Relaxed structures from a DFT study of 1,3-dimethylimidazol-2-ylidene adsorbed on hydroxylated anatase TiO2(001), with 4.7 terminal OH per nm²

They can include metastable forms and reference structures, such as a clean host or a free molecule. Learned potentials proposed many of the starting structures, and made any amorphous part.

A slab (C5H20N2O78Ti36), relaxed in r2SCAN+rVV10 with the first 63 atoms held:
141
Lattice="11.3252 0 0 0 11.3252 0 0 0 33" pbc="T T F"
H 8.209 0.358 5
H 1.219 0.565 5.51
H 5.074 3.08 5.616
O 7.602 0.597 5.709
H 11.316 2.146 5.725
O 0.296 0.587 5.818
O 3.492 0.589 5.821
H 3.692 1.567 5.768
H 7.426 2.144 5.76
O 11.254 3.138 5.788
O 4.137 3.077 5.883
O 7.269 3.125 5.881
O 0.017 5.879 6.621
O 3.733 5.895 6.627
O 7.56 5.909 6.598
O 11.28 9.149 6.622
O 3.805 9.166 6.598
O 7.571 9.197 6.658
Ti 11.31 4.165 7.205
Ti 3.755 10.856 7.22
Ti 7.536 10.867 7.233
Ti 3.772 4.221 7.28
Ti 7.527 4.213 7.252
Ti 11.322 10.812 7.269
Ti -0.001 7.499 7.414
Ti 3.772 7.538 7.405
Ti 7.549 7.511 7.417
O 9.453 11.131 7.65
O 5.666 11.151 7.643
O 1.909 3.917 7.657
O 9.411 4.004 7.693
O 5.644 4.198 7.778
O 5.663 7.532 7.775
O 9.434 7.519 7.785
O 1.884 7.566 7.78
O 1.871 10.9 7.752
O 3.765 3.738 9.233
O 7.541 3.722 9.218
O 11.323 3.737 9.187
O 7.551 11.246 9.197
O 11.315 11.25 9.237
O 3.781 11.277 9.204
O 3.774 7.502 9.328
O 7.546 7.479 9.333
O 11.324 7.494 9.337
Ti 1.874 3.714 9.639
Ti 9.431 3.734 9.633
Ti 5.655 11.305 9.639
Ti 9.438 11.298 9.65
Ti 5.659 3.75 9.663
Ti 1.887 7.501 9.727
Ti 5.658 7.518 9.728
Ti 9.437 7.51 9.728
Ti 1.89 11.271 9.658
O 1.877 1.839 10.058
O 5.665 1.846 10.059
O 9.434 1.844 10.06
O 1.883 5.615 10.093
O 5.657 5.631 10.125
O 9.435 5.617 10.103
O 1.894 9.389 10.119
O 5.66 9.404 10.093
O 9.427 9.398 10.096
O 5.668 11.298 11.626
O 9.418 11.279 11.6
O 1.888 3.728 11.673
O 5.644 3.732 11.694
O 9.434 3.726 11.683
O 1.872 7.515 11.666
O 5.671 7.52 11.697
O 9.43 7.507 11.693
O 1.883 11.293 11.656
Ti 1.879 9.416 12.041
Ti 5.672 9.418 12.036
Ti 9.42 9.402 12.037
Ti 5.68 1.842 12.117
Ti 9.41 1.828 12.073
Ti 1.879 1.862 12.099
Ti 1.875 5.615 12.084
Ti 5.663 5.592 12.119
Ti 9.437 5.58 12.12
O 3.772 9.428 12.431
O 7.548 9.44 12.449
O 11.315 9.424 12.44
O 3.76 1.835 12.549
O 11.318 1.842 12.509
O 7.55 1.893 12.519
O 3.773 5.643 12.524
O 11.322 5.601 12.542
O 7.541 5.628 12.581
O 9.447 1.303 13.942
O 5.666 1.523 14.04
O 1.892 6.059 13.98
O 1.887 9.356 13.991
O 5.656 9.41 13.983
O 9.431 9.395 13.996
O 1.847 1.661 14.082
O 5.62 5.787 14.124
O 9.46 5.821 14.089
Ti 3.773 9.413 14.346
Ti 7.545 9.388 14.395
Ti 11.316 9.385 14.359
Ti 7.577 1.343 14.53
Ti 3.774 1.405 14.496
Ti 11.298 1.356 14.45
Ti 7.556 6.035 14.546
Ti 0.014 6.076 14.514
Ti 3.761 6.109 14.467
O 7.519 7.725 15.177
O 3.821 7.768 15.155
O 11.3 7.756 15.173
O 0.05 11.021 15.156
O 3.749 11.039 15.166
O 7.515 10.955 15.268
O 7.828 2.449 15.8
O 10.869 2.538 15.808
H 7.722 3.935 15.836
O 3.825 2.476 15.908
H 3.68 3.465 15.919
H 0.057 4.028 15.929
O 7.587 4.943 15.946
O 0.344 4.986 15.905
O 3.343 4.997 15.907
H 9.902 2.572 15.963
H 2.371 4.967 16.035
H 4.958 0.503 17.287
H 6.644 0.999 17.514
H 6.816 3.429 17.503
H 6.367 5.876 17.581
H 4.644 6.309 17.635
C 5.671 0.928 17.993
C 5.874 3.389 18.025
C 5.459 5.832 18.177
N 5.233 2.269 18.355
N 5.12 4.428 18.382
H 5.734 0.312 18.889
C 4.027 2.6 18.922
C 3.957 3.957 18.943
H 5.609 6.314 19.142
H 3.313 1.852 19.215
H 3.178 4.621 19.272
